Relaxed structures from a DFT study of atomic B adsorbed on Mo(321) precovered with 23.4 B per nm²

They can include metastable forms and reference structures, such as a clean host or a free molecule. Learned potentials proposed many of the starting structures, and made any amorphous part.

A slab (B26Mo66), relaxed in rev-vdW-DF2 with the first 30 atoms held:
92
Lattice="9.9571 0 0 -1.9914 11.1768 0 0 0 22.5" pbc="T T F"
Mo 0 0 6
Mo 7.966 1.863 6
Mo 5.974 3.726 6
Mo 3.983 5.588 6
Mo 1.991 7.451 6
Mo 0 9.314 6
Mo 2.987 0.532 6.841
Mo 0.996 2.395 6.841
Mo 8.961 4.258 6.841
Mo 6.97 6.121 6.841
Mo 4.978 7.983 6.841
Mo 2.987 9.846 6.841
Mo 5.974 1.065 7.683
Mo 3.983 2.927 7.683
Mo 1.991 4.79 7.683
Mo 0 6.653 7.683
Mo 7.966 8.516 7.683
Mo 5.974 10.379 7.683
Mo 8.961 1.597 8.525
Mo 6.97 3.46 8.525
Mo 4.978 5.322 8.525
Mo 2.987 7.185 8.525
Mo 0.996 9.048 8.525
Mo -0.996 10.911 8.525
Mo 3.983 0.266 9.366
Mo 1.991 2.129 9.366
Mo 0 3.992 9.366
Mo 7.966 5.854 9.366
Mo 5.974 7.717 9.366
Mo 3.983 9.58 9.366
Mo 2.967 4.497 10.143
Mo 6.976 0.771 10.233
Mo 4.994 2.616 10.175
Mo 1.016 6.395 10.198
Mo -0.981 8.267 10.219
Mo 6.97 10.111 10.233
Mo 5.97 5.048 10.912
Mo 7.992 3.143 11.029
Mo 4.02 6.939 11.014
Mo -0.008 1.326 11.124
Mo 2.023 8.812 11.096
Mo 0.013 10.635 11.074
Mo -0.952 5.6 11.816
Mo 2.964 1.813 11.891
Mo 7.044 7.485 11.938
Mo 1.012 3.684 12.04
Mo 5.017 9.297 11.994
Mo 3.008 11.144 11.953
Mo 4.009 4.19 12.574
Mo 2.097 6.069 12.58
Mo 5.935 2.355 12.738
Mo 7.979 0.465 12.841
Mo 0.184 7.912 12.788
Mo 8.031 9.778 12.81
Mo 6.919 4.835 13.236
Mo 4.955 6.541 13.474
Mo 0.836 10.484 13.61
Mo 0.792 1.231 13.72
Mo 8.675 3.04 13.666
Mo 2.983 8.512 13.846
Mo -0.116 5.45 14.28
Mo 5.597 0.031 14.529
Mo 3.609 1.981 14.48
Mo 7.755 7.208 14.56
Mo 5.728 9.135 14.569
B 0.793 3.486 14.675
B 5.068 3.831 14.695
B 1.506 6.924 14.697
Mo 2.786 4.534 14.797
B -0.581 8.949 14.762
B 7.266 10.863 14.773
B 7.19 1.676 14.856
B 6.772 3.502 15.132
B 3.139 6.632 15.072
B 1.094 8.622 15.052
B -0.982 10.597 15.118
B 8.834 1.282 15.248
B 5.639 2.252 15.163
B -0.031 7.404 15.211
B 7.829 9.352 15.223
B 7.677 0.075 15.269
B 7.937 4.733 15.37
B 6.251 5.405 15.373
B 2.2 9.788 15.445
B 4.339 7.676 15.474
B 2.125 0.675 15.56
B 1.715 2.367 15.573
B 5.831 7.045 15.648
B 3.692 0.115 15.692
B -0.595 3.914 15.745
B 4.527 5.877 15.693
B 0.003 2.378 15.797

A slab (B26Mo66), relaxed in rev-vdW-DF2 with the first 30 atoms held:
92
Lattice="9.9571 0 0 -1.9914 11.1768 0 0 0 22.5" pbc="T T F"
Mo 0 0 6
Mo 7.966 1.863 6
Mo 5.974 3.726 6
Mo 3.983 5.588 6
Mo 1.991 7.451 6
Mo 0 9.314 6
Mo 2.987 0.532 6.841
Mo 0.996 2.395 6.841
Mo 8.961 4.258 6.841
Mo 6.97 6.121 6.841
Mo 4.978 7.983 6.841
Mo 2.987 9.846 6.841
Mo 5.974 1.065 7.683
Mo 3.983 2.927 7.683
Mo 1.991 4.79 7.683
Mo 0 6.653 7.683
Mo 7.966 8.516 7.683
Mo 5.974 10.379 7.683
Mo 8.961 1.597 8.525
Mo 6.97 3.46 8.525
Mo 4.978 5.322 8.525
Mo 2.987 7.185 8.525
Mo 0.996 9.048 8.525
Mo -0.996 10.911 8.525
Mo 3.983 0.266 9.366
Mo 1.991 2.129 9.366
Mo 0 3.992 9.366
Mo 7.966 5.854 9.366
Mo 5.974 7.717 9.366
Mo 3.983 9.58 9.366
Mo 2.972 4.507 10.143
Mo 6.975 0.782 10.222
Mo 4.985 2.622 10.165
Mo 1.013 6.398 10.198
Mo -0.982 8.26 10.219
Mo 6.979 10.115 10.227
Mo 5.978 5.054 10.948
Mo 7.975 3.166 11.032
Mo 4.012 6.937 11.027
Mo -0.006 1.334 11.106
Mo 2.019 8.798 11.093
Mo 0.018 10.633 11.072
Mo -0.959 5.6 11.849
Mo 2.961 1.826 11.873
Mo 7.041 7.486 11.94
Mo 3.001 11.142 11.937
Mo 1.003 3.697 11.964
Mo 5.008 9.3 11.964
Mo 3.995 4.206 12.578
Mo 2.081 6.038 12.619
Mo 5.967 2.354 12.732
Mo 7.988 0.476 12.797
Mo 0.183 7.912 12.794
Mo 8.04 9.794 12.797
Mo 6.911 4.861 13.323
Mo 4.972 6.55 13.528
Mo 0.848 10.483 13.611
Mo 0.797 1.208 13.673
Mo 8.762 3.061 13.667
Mo 2.996 8.512 13.832
Mo -0.086 5.434 14.341
Mo 3.585 1.958 14.423
B 5.069 3.65 14.537
Mo 5.75 9.194 14.49
Mo 3.616 11.169 14.482
Mo 7.791 7.252 14.571
B 1.544 6.909 14.749
B 7.203 1.658 14.808
B -0.56 8.96 14.78
B 7.292 10.887 14.76
B 6.77 3.34 14.95
Mo 2.823 4.594 14.87
B 5.619 2.173 15.144
B 1.111 8.623 15.065
B 7.695 0.092 15.24
B 3.181 6.686 15.188
B -0.012 7.408 15.237
B 7.847 9.38 15.224
B -0.965 10.617 15.164
B 8.851 1.295 15.27
B 7.807 4.738 15.448
B 2.208 9.792 15.442
B 1.717 2.401 15.515
B 0.818 3.798 15.487
B 4.351 7.793 15.477
B 2.124 0.687 15.581
B 6.335 5.695 15.55
B 3.7 0.122 15.676
B 5.872 7.276 15.684
B -0.026 2.404 15.787
B 4.616 6.018 15.779
B 9.191 3.957 15.88

A slab (B26Mo66), relaxed in rev-vdW-DF2 with the first 30 atoms held:
92
Lattice="9.9571 0 0 -1.9914 11.1768 0 0 0 22.5" pbc="T T F"
Mo 0 0 6
Mo 7.966 1.863 6
Mo 5.974 3.726 6
Mo 3.983 5.588 6
Mo 1.991 7.451 6
Mo 0 9.314 6
Mo 2.987 0.532 6.841
Mo 0.996 2.395 6.841
Mo 8.961 4.258 6.841
Mo 6.97 6.121 6.841
Mo 4.978 7.983 6.841
Mo 2.987 9.846 6.841
Mo 5.974 1.065 7.683
Mo 3.983 2.927 7.683
Mo 1.991 4.79 7.683
Mo 0 6.653 7.683
Mo 7.966 8.516 7.683
Mo 5.974 10.379 7.683
Mo 8.961 1.597 8.525
Mo 6.97 3.46 8.525
Mo 4.978 5.322 8.525
Mo 2.987 7.185 8.525
Mo 0.996 9.048 8.525
Mo -0.996 10.911 8.525
Mo 3.983 0.266 9.366
Mo 1.991 2.129 9.366
Mo 0 3.992 9.366
Mo 7.966 5.854 9.366
Mo 5.974 7.717 9.366
Mo 3.983 9.58 9.366
Mo 6.973 0.774 10.205
Mo 4.983 2.631 10.175
Mo 2.987 4.502 10.152
Mo 1.006 6.4 10.197
Mo -0.98 8.248 10.231
Mo 6.979 10.104 10.221
Mo 7.952 3.185 10.993
Mo 5.988 5.058 10.984
Mo 4.011 6.933 11.04
Mo 0.006 1.313 11.073
Mo 2.009 8.786 11.091
Mo 0.018 10.63 11.084
Mo 2.993 1.819 11.886
Mo 1.008 3.694 11.922
Mo -0.957 5.605 11.905
Mo 7.039 7.474 11.949
Mo 3.008 11.136 11.932
Mo 5 9.297 11.953
Mo 4.019 4.228 12.628
Mo 2.088 6.033 12.612
Mo 5.937 2.337 12.72
Mo 8.005 0.463 12.76
Mo 0.177 7.87 12.823
Mo 8.051 9.744 12.799
Mo 8.75 2.993 13.432
Mo 6.875 4.877 13.419
Mo 4.97 6.589 13.582
Mo 0.843 10.469 13.618
Mo 0.817 1.221 13.695
Mo 2.969 8.526 13.808
B 1.181 3.378 14.181
Mo -0.138 5.269 14.432
Mo 5.616 0.001 14.487
Mo 3.585 2.017 14.495
Mo 5.756 9.263 14.458
B 5.152 3.67 14.589
Mo 7.785 7.289 14.619
B 7.221 1.651 14.688
B 1.527 6.838 14.754
B -0.558 8.939 14.817
B 7.33 10.905 14.757
Mo 2.94 4.678 14.906
B 8.892 1.361 15.031
B 5.687 2.186 15.132
B 6.932 3.351 15.067
B 1.105 8.581 15.066
B 7.737 0.15 15.221
B 3.175 6.772 15.229
B -0.023 7.345 15.238
B 7.854 9.399 15.246
B -0.942 10.622 15.191
B 2.192 9.781 15.437
B 1.683 2.434 15.544
B 0.008 2.758 15.504
B 4.314 7.927 15.477
B 2.132 0.703 15.584
B 7.684 5.011 15.625
B 3.703 0.121 15.663
B 6.282 5.882 15.706
B 5.843 7.449 15.702
B 8.645 3.742 15.767
B 4.606 6.203 15.878

A slab (B27Mo66), relaxed in rev-vdW-DF2 with the first 30 atoms held:
93
Lattice="9.9571 0 0 -1.9914 11.1768 0 0 0 22.5" pbc="T T F"
Mo 0 0 6
Mo 7.966 1.863 6
Mo 5.974 3.726 6
Mo 3.983 5.588 6
Mo 1.991 7.451 6
Mo 0 9.314 6
Mo 2.987 0.532 6.841
Mo 0.996 2.395 6.841
Mo 8.961 4.258 6.841
Mo 6.97 6.121 6.841
Mo 4.978 7.983 6.841
Mo 2.987 9.846 6.841
Mo 5.974 1.065 7.683
Mo 3.983 2.927 7.683
Mo 1.991 4.79 7.683
Mo 0 6.653 7.683
Mo 7.966 8.516 7.683
Mo 5.974 10.379 7.683
Mo 8.961 1.597 8.525
Mo 6.97 3.46 8.525
Mo 4.978 5.322 8.525
Mo 2.987 7.185 8.525
Mo 0.996 9.048 8.525
Mo -0.996 10.911 8.525
Mo 3.983 0.266 9.366
Mo 1.991 2.129 9.366
Mo 0 3.992 9.366
Mo 7.966 5.854 9.366
Mo 5.974 7.717 9.366
Mo 3.983 9.58 9.366
Mo 6.971 0.804 10.228
Mo 5.006 2.637 10.207
Mo 2.982 4.476 10.154
Mo 0.984 6.369 10.184
Mo -0.966 8.252 10.227
Mo 6.978 10.132 10.208
Mo 3.979 6.935 10.941
Mo 5.997 5.028 11.004
Mo -0.003 1.319 11.067
Mo 7.966 3.185 11.113
Mo 2.025 8.803 11.083
Mo 0.043 10.618 11.083
Mo 7.017 7.475 11.819
Mo 3.017 1.797 11.877
Mo 8.952 5.566 11.914
Mo 5.033 9.381 11.909
Mo 1.011 3.646 12.023
Mo 3.033 11.152 11.975
Mo 2.076 6.067 12.541
Mo 4.011 4.234 12.657
Mo 8.009 0.472 12.842
Mo 5.971 2.37 12.825
Mo 0.15 7.839 12.791
Mo 8.076 9.771 12.761
Mo 4.931 6.827 13.284
Mo 0.882 1.114 13.572
Mo 6.66 4.989 13.616
Mo 2.958 8.446 13.711
Mo 0.931 10.339 13.661
Mo 8.661 3.043 13.786
B 0.873 3.21 14.262
Mo 0.002 5.254 14.327
Mo 7.872 7.35 14.311
Mo 3.618 1.86 14.402
Mo 5.779 9.146 14.544
Mo 3.656 11.144 14.584
B 1.63 6.79 14.736
B 7.198 1.607 14.845
B 5.056 3.637 14.814
Mo 2.615 4.456 14.758
B -0.482 8.882 14.841
B 7.34 10.856 14.754
B 4.666 5.296 14.871
B 6.85 3.298 15.129
B 3.334 6.49 15.116
B -0.912 10.556 15.129
B 8.882 1.283 15.243
B 1.165 8.473 15.212
B 7.895 9.339 15.2
B 7.76 0.065 15.259
B 5.632 2.13 15.263
B 5.861 6.713 15.374
B 0.017 7.218 15.401
B 2.143 0.631 15.524
B 1.734 2.343 15.493
B 0.098 2.365 15.515
B 8.052 4.559 15.456
B 4.421 7.668 15.56
B 3.688 0.029 15.682
B 3.904 9.231 15.701
B 2.288 9.668 15.692
B 7.155 5.933 15.932
B 8.794 6.064 15.944

A slab (B27Mo66), relaxed in rev-vdW-DF2 with the first 30 atoms held:
93
Lattice="9.9571 0 0 -1.9914 11.1768 0 0 0 22.5" pbc="T T F"
Mo 0 0 6
Mo 7.966 1.863 6
Mo 5.974 3.726 6
Mo 3.983 5.588 6
Mo 1.991 7.451 6
Mo 0 9.314 6
Mo 2.987 0.532 6.841
Mo 0.996 2.395 6.841
Mo 8.961 4.258 6.841
Mo 6.97 6.121 6.841
Mo 4.978 7.983 6.841
Mo 2.987 9.846 6.841
Mo 5.974 1.065 7.683
Mo 3.983 2.927 7.683
Mo 1.991 4.79 7.683
Mo 0 6.653 7.683
Mo 7.966 8.516 7.683
Mo 5.974 10.379 7.683
Mo 8.961 1.597 8.525
Mo 6.97 3.46 8.525
Mo 4.978 5.322 8.525
Mo 2.987 7.185 8.525
Mo 0.996 9.048 8.525
Mo -0.996 10.911 8.525
Mo 3.983 0.266 9.366
Mo 1.991 2.129 9.366
Mo 0 3.992 9.366
Mo 7.966 5.854 9.366
Mo 5.974 7.717 9.366
Mo 3.983 9.58 9.366
Mo 6.971 0.804 10.228
Mo 5.006 2.637 10.207
Mo 2.982 4.476 10.154
Mo 0.983 6.369 10.184
Mo -0.966 8.252 10.227
Mo 6.977 10.132 10.208
Mo 3.979 6.935 10.94
Mo 5.996 5.028 11.005
Mo -0.003 1.32 11.067
Mo 7.966 3.185 11.113
Mo 2.025 8.802 11.083
Mo 0.043 10.618 11.083
Mo 7.016 7.475 11.82
Mo 3.018 1.797 11.876
Mo 8.952 5.566 11.914
Mo 5.033 9.382 11.908
Mo 1.012 3.646 12.023
Mo 3.033 11.153 11.974
Mo 2.077 6.068 12.542
Mo 4.01 4.234 12.658
Mo 8.009 0.472 12.842
Mo 5.971 2.37 12.824
Mo 0.15 7.839 12.791
Mo 8.076 9.771 12.76
Mo 4.928 6.828 13.284
Mo 0.882 1.113 13.571
Mo 6.656 4.991 13.62
Mo 2.959 8.448 13.71
Mo 0.931 10.338 13.66
Mo 8.662 3.043 13.784
B 0.873 3.209 14.26
Mo 0.003 5.254 14.329
Mo 7.873 7.349 14.309
Mo 3.617 1.86 14.402
Mo 5.78 9.147 14.542
Mo 3.655 11.145 14.583
B 1.631 6.791 14.738
B 7.198 1.607 14.844
B 5.056 3.636 14.814
Mo 2.614 4.458 14.76
B -0.482 8.881 14.842
B 7.34 10.856 14.754
B 4.665 5.294 14.867
B 6.849 3.296 15.125
B 3.336 6.49 15.12
B -0.911 10.556 15.128
B 8.881 1.283 15.242
B 1.166 8.473 15.217
B 7.895 9.339 15.2
B 7.76 0.064 15.258
B 5.632 2.129 15.261
B 5.861 6.715 15.373
B 0.017 7.218 15.404
B 2.143 0.631 15.523
B 1.734 2.343 15.492
B 0.097 2.366 15.514
B 8.053 4.56 15.454
B 4.423 7.67 15.562
B 3.688 0.03 15.681
B 3.906 9.233 15.7
B 2.289 9.668 15.693
B 7.155 5.933 15.931
B 8.794 6.065 15.946

A slab (B27Mo66), relaxed in rev-vdW-DF2 with the first 30 atoms held:
93
Lattice="9.9571 0 0 -1.9914 11.1768 0 0 0 22.5" pbc="T T F"
Mo 0 0 6
Mo 7.966 1.863 6
Mo 5.974 3.726 6
Mo 3.983 5.588 6
Mo 1.991 7.451 6
Mo 0 9.314 6
Mo 2.987 0.532 6.841
Mo 0.996 2.395 6.841
Mo 8.961 4.258 6.841
Mo 6.97 6.121 6.841
Mo 4.978 7.983 6.841
Mo 2.987 9.846 6.841
Mo 5.974 1.065 7.683
Mo 3.983 2.927 7.683
Mo 1.991 4.79 7.683
Mo 0 6.653 7.683
Mo 7.966 8.516 7.683
Mo 5.974 10.379 7.683
Mo 8.961 1.597 8.525
Mo 6.97 3.46 8.525
Mo 4.978 5.322 8.525
Mo 2.987 7.185 8.525
Mo 0.996 9.048 8.525
Mo -0.996 10.911 8.525
Mo 3.983 0.266 9.366
Mo 1.991 2.129 9.366
Mo 0 3.992 9.366
Mo 7.966 5.854 9.366
Mo 5.974 7.717 9.366
Mo 3.983 9.58 9.366
Mo 6.968 0.784 10.201
Mo 4.989 2.644 10.182
Mo 2.997 4.506 10.177
Mo 1.003 6.391 10.21
Mo -0.978 8.24 10.221
Mo 6.978 10.11 10.206
Mo 7.943 3.192 11.015
Mo 6.007 5.059 11.039
Mo 4.01 6.93 11.032
Mo 0.005 1.313 11.053
Mo 2.021 8.771 11.069
Mo 0.012 10.626 11.089
Mo 2.987 1.827 11.874
Mo 1 3.706 11.946
Mo -0.964 5.59 11.932
Mo 7.018 7.46 11.906
Mo 5.001 9.3 11.906
Mo 2.992 11.142 11.908
Mo 4.046 4.225 12.644
Mo 7.968 0.443 12.744
Mo 2.108 6.027 12.658
Mo 5.934 2.344 12.753
Mo 0.159 7.888 12.806
Mo 8.061 9.777 12.77
Mo 8.751 2.957 13.428
Mo 0.811 1.212 13.633
Mo 6.895 4.847 13.623
Mo 4.971 6.697 13.559
Mo 0.869 10.491 13.63
Mo 2.895 8.559 13.709
B 1.126 3.375 14.242
Mo 7.834 7.388 14.421
Mo 5.74 9.252 14.424
Mo 3.478 1.995 14.465
Mo -0.125 5.289 14.459
Mo 3.605 11.164 14.481
B 7.187 1.566 14.655
B 5.13 3.503 14.725
B 1.481 6.938 14.725
B -0.541 9.002 14.805
B 7.33 10.926 14.752
Mo 3.002 4.676 14.946
B 3.132 6.792 14.98
B 8.867 1.373 15.097
B 1.104 8.642 15.149
B 7.749 0.122 15.195
B 5.641 2.021 15.198
B 6.867 3.155 15.188
B -0.034 7.405 15.217
B 7.839 9.411 15.216
B -0.966 10.648 15.217
B 5.216 5.018 15.251
B -0.132 2.82 15.461
B 6.251 6.277 15.481
B 4.39 7.841 15.53
B 2.074 0.727 15.634
B 1.562 2.412 15.574
B 8.285 3.974 15.591
B 7.855 5.584 15.629
B 3.644 0.149 15.664
B 3.878 9.359 15.67
B 2.244 9.786 15.675
B 4.433 6.237 15.914

A slab (B27Mo66), relaxed in rev-vdW-DF2 with the first 30 atoms held:
93
Lattice="9.9571 0 0 -1.9914 11.1768 0 0 0 22.5" pbc="T T F"
Mo 0 0 6
Mo 7.966 1.863 6
Mo 5.974 3.726 6
Mo 3.983 5.588 6
Mo 1.991 7.451 6
Mo 0 9.314 6
Mo 2.987 0.532 6.841
Mo 0.996 2.395 6.841
Mo 8.961 4.258 6.841
Mo 6.97 6.121 6.841
Mo 4.978 7.983 6.841
Mo 2.987 9.846 6.841
Mo 5.974 1.065 7.683
Mo 3.983 2.927 7.683
Mo 1.991 4.79 7.683
Mo 0 6.653 7.683
Mo 7.966 8.516 7.683
Mo 5.974 10.379 7.683
Mo 8.961 1.597 8.525
Mo 6.97 3.46 8.525
Mo 4.978 5.322 8.525
Mo 2.987 7.185 8.525
Mo 0.996 9.048 8.525
Mo -0.996 10.911 8.525
Mo 3.983 0.266 9.366
Mo 1.991 2.129 9.366
Mo 0 3.992 9.366
Mo 7.966 5.854 9.366
Mo 5.974 7.717 9.366
Mo 3.983 9.58 9.366
Mo 6.979 0.788 10.197
Mo 4.987 2.65 10.204
Mo 2.998 4.5 10.189
Mo 0.993 6.381 10.184
Mo -0.982 8.24 10.218
Mo 6.986 10.103 10.21
Mo 7.945 3.188 11.026
Mo 4.01 6.922 11.014
Mo 2.005 8.782 11.027
Mo 0.02 1.317 11.055
Mo 5.991 5.06 11.065
Mo 0.021 10.636 11.091
Mo 3.013 1.833 11.899
Mo -0.979 5.576 11.927
Mo 7.006 7.447 11.924
Mo 5.01 9.311 11.892
Mo 3.01 11.145 11.908
Mo 1.015 3.7 11.958
Mo 2.054 6.044 12.605
Mo 8.014 0.429 12.738
Mo 4.054 4.248 12.729
Mo 5.953 2.301 12.761
Mo 0.115 7.862 12.764
Mo 8.085 9.768 12.771
Mo 8.766 2.954 13.445
Mo 2.872 8.566 13.509
Mo 0.843 1.196 13.639
Mo 6.87 4.843 13.635
Mo 4.908 6.752 13.576
Mo 0.895 10.489 13.654
B 1.188 3.367 14.297
Mo 5.775 9.262 14.438
Mo 3.478 2.034 14.503
Mo -0.138 5.296 14.481
Mo 7.812 7.373 14.451
Mo 3.669 11.066 14.511
B 7.218 1.524 14.647
B 5.238 3.447 14.677
B 7.377 10.922 14.749
B 1.576 6.919 14.772
B -0.527 8.976 14.78
Mo 2.771 4.961 14.946
B 5.036 4.999 14.97
B 8.909 1.363 15.094
B 6.91 3.107 15.106
B 1.125 8.623 15.144
B 7.8 0.11 15.222
B 5.658 1.966 15.19
B -0.004 7.394 15.178
B 7.872 9.407 15.228
B -0.926 10.629 15.232
B 3.289 7.162 15.297
B -0.105 2.815 15.47
B 1.559 2.342 15.611
B 8.283 3.981 15.56
B 7.78 5.568 15.649
B 6.131 6.253 15.569
B 3.818 8.963 15.556
B 3.736 0.155 15.652
B 2.129 0.688 15.662
B 2.27 9.739 15.654
B 4.903 7.681 15.755
B 4.438 6.119 15.957

A slab (B27Mo66), relaxed in rev-vdW-DF2 with the first 30 atoms held:
93
Lattice="9.9571 0 0 -1.9914 11.1768 0 0 0 22.5" pbc="T T F"
Mo 0 0 6
Mo 7.966 1.863 6
Mo 5.974 3.726 6
Mo 3.983 5.588 6
Mo 1.991 7.451 6
Mo 0 9.314 6
Mo 2.987 0.532 6.841
Mo 0.996 2.395 6.841
Mo 8.961 4.258 6.841
Mo 6.97 6.121 6.841
Mo 4.978 7.983 6.841
Mo 2.987 9.846 6.841
Mo 5.974 1.065 7.683
Mo 3.983 2.927 7.683
Mo 1.991 4.79 7.683
Mo 0 6.653 7.683
Mo 7.966 8.516 7.683
Mo 5.974 10.379 7.683
Mo 8.961 1.597 8.525
Mo 6.97 3.46 8.525
Mo 4.978 5.322 8.525
Mo 2.987 7.185 8.525
Mo 0.996 9.048 8.525
Mo -0.996 10.911 8.525
Mo 3.983 0.266 9.366
Mo 1.991 2.129 9.366
Mo 0 3.992 9.366
Mo 7.966 5.854 9.366
Mo 5.974 7.717 9.366
Mo 3.983 9.58 9.366
Mo 6.967 0.784 10.201
Mo 4.989 2.644 10.183
Mo 2.997 4.506 10.177
Mo 1.003 6.391 10.21
Mo -0.978 8.24 10.221
Mo 6.978 10.11 10.206
Mo 7.943 3.192 11.013
Mo 6.006 5.059 11.039
Mo 4.01 6.93 11.032
Mo 0.004 1.312 11.052
Mo 2.021 8.771 11.069
Mo 0.012 10.627 11.089
Mo 2.987 1.828 11.875
Mo 0.999 3.706 11.944
Mo -0.964 5.59 11.932
Mo 7.019 7.461 11.906
Mo 5.001 9.299 11.907
Mo 2.992 11.142 11.909
Mo 4.045 4.225 12.646
Mo 7.968 0.443 12.743
Mo 2.11 6.027 12.658
Mo 5.933 2.345 12.753
Mo 0.161 7.888 12.805
Mo 8.062 9.776 12.769
Mo 8.751 2.957 13.427
Mo 0.81 1.213 13.633
Mo 6.897 4.845 13.623
Mo 4.974 6.696 13.56
Mo 0.869 10.491 13.63
Mo 2.896 8.56 13.709
B 1.129 3.376 14.242
Mo 7.836 7.388 14.422
Mo 5.739 9.252 14.425
Mo 3.478 1.997 14.464
Mo -0.124 5.289 14.46
Mo 3.605 11.165 14.482
B 7.188 1.567 14.653
B 5.129 3.503 14.729
B 1.481 6.939 14.722
B -0.54 9.001 14.804
B 7.33 10.926 14.751
Mo 3.006 4.674 14.952
B 3.132 6.789 14.972
B 8.867 1.374 15.095
B 1.105 8.643 15.148
B 7.749 0.123 15.195
B 5.642 2.021 15.2
B 6.866 3.155 15.194
B -0.032 7.405 15.217
B 7.839 9.411 15.216
B -0.966 10.647 15.216
B 5.218 5.017 15.258
B -0.129 2.821 15.457
B 6.254 6.276 15.48
B 4.386 7.842 15.53
B 2.074 0.725 15.63
B 1.563 2.411 15.574
B 8.285 3.974 15.589
B 7.857 5.585 15.63
B 3.645 0.15 15.663
B 3.877 9.359 15.67
B 2.243 9.787 15.673
B 4.434 6.239 15.912

A slab (B26Mo66), relaxed in rev-vdW-DF2 with the first 30 atoms held:
92
Lattice="9.9571 0 0 -1.9914 11.1768 0 0 0 22.5" pbc="T T F"
Mo 0 0 6
Mo 7.966 1.863 6
Mo 5.974 3.726 6
Mo 3.983 5.588 6
Mo 1.991 7.451 6
Mo 0 9.314 6
Mo 2.987 0.532 6.841
Mo 0.996 2.395 6.841
Mo 8.961 4.258 6.841
Mo 6.97 6.121 6.841
Mo 4.978 7.983 6.841
Mo 2.987 9.846 6.841
Mo 5.974 1.065 7.683
Mo 3.983 2.927 7.683
Mo 1.991 4.79 7.683
Mo 0 6.653 7.683
Mo 7.966 8.516 7.683
Mo 5.974 10.379 7.683
Mo 8.961 1.597 8.525
Mo 6.97 3.46 8.525
Mo 4.978 5.322 8.525
Mo 2.987 7.185 8.525
Mo 0.996 9.048 8.525
Mo -0.996 10.911 8.525
Mo 3.983 0.266 9.366
Mo 1.991 2.129 9.366
Mo 0 3.992 9.366
Mo 7.966 5.854 9.366
Mo 5.974 7.717 9.366
Mo 3.983 9.58 9.366
Mo 6.972 0.797 10.23
Mo 5.002 2.63 10.183
Mo 2.973 4.487 10.152
Mo 0.992 6.375 10.194
Mo -0.961 8.243 10.221
Mo 6.979 10.131 10.209
Mo 6.012 5.03 11
Mo 3.982 6.927 10.962
Mo -0.005 1.321 11.068
Mo 7.954 3.186 11.102
Mo 2.042 8.793 11.079
Mo 0.037 10.623 11.077
Mo 7.016 7.477 11.83
Mo 3 1.804 11.87
Mo 8.956 5.559 11.949
Mo 5.041 9.344 11.927
Mo 0.97 3.674 12.036
Mo 3.035 11.152 11.959
Mo 4.016 4.201 12.591
Mo 2.054 6.021 12.58
Mo 7.996 0.461 12.829
Mo 5.948 2.373 12.822
Mo 0.163 7.864 12.773
Mo 8.079 9.799 12.767
Mo 4.93 6.737 13.317
Mo 0.878 1.16 13.591
Mo 6.707 4.965 13.612
Mo 0.94 10.403 13.631
Mo 8.66 2.997 13.723
Mo 2.963 8.464 13.675
B 0.857 3.326 14.316
Mo 7.887 7.425 14.302
Mo 3.593 1.901 14.407
Mo -0.252 5.336 14.467
Mo 5.778 9.131 14.547
Mo 3.668 11.107 14.56
Mo 2.708 4.492 14.725
B 1.57 6.816 14.742
B 7.159 1.58 14.821
B -0.477 8.96 14.798
B 7.335 10.89 14.75
B 4.997 3.707 14.862
B 3.253 6.555 15.044
B 6.744 3.244 15.121
B -0.913 10.613 15.143
B 5.568 2.1 15.232
B 0.027 7.369 15.199
B 1.178 8.559 15.151
B 7.904 9.397 15.215
B 7.752 0.066 15.265
B 8.861 1.3 15.252
B 4.681 5.586 15.342
B 6.084 6.616 15.382
B 2.154 0.666 15.539
B 0.044 2.441 15.525
B 1.697 2.378 15.503
B 7.987 4.258 15.471
B 7.618 5.792 15.648
B 4.532 7.504 15.552
B 3.706 0.038 15.681
B 3.909 9.101 15.703
B 2.325 9.669 15.71
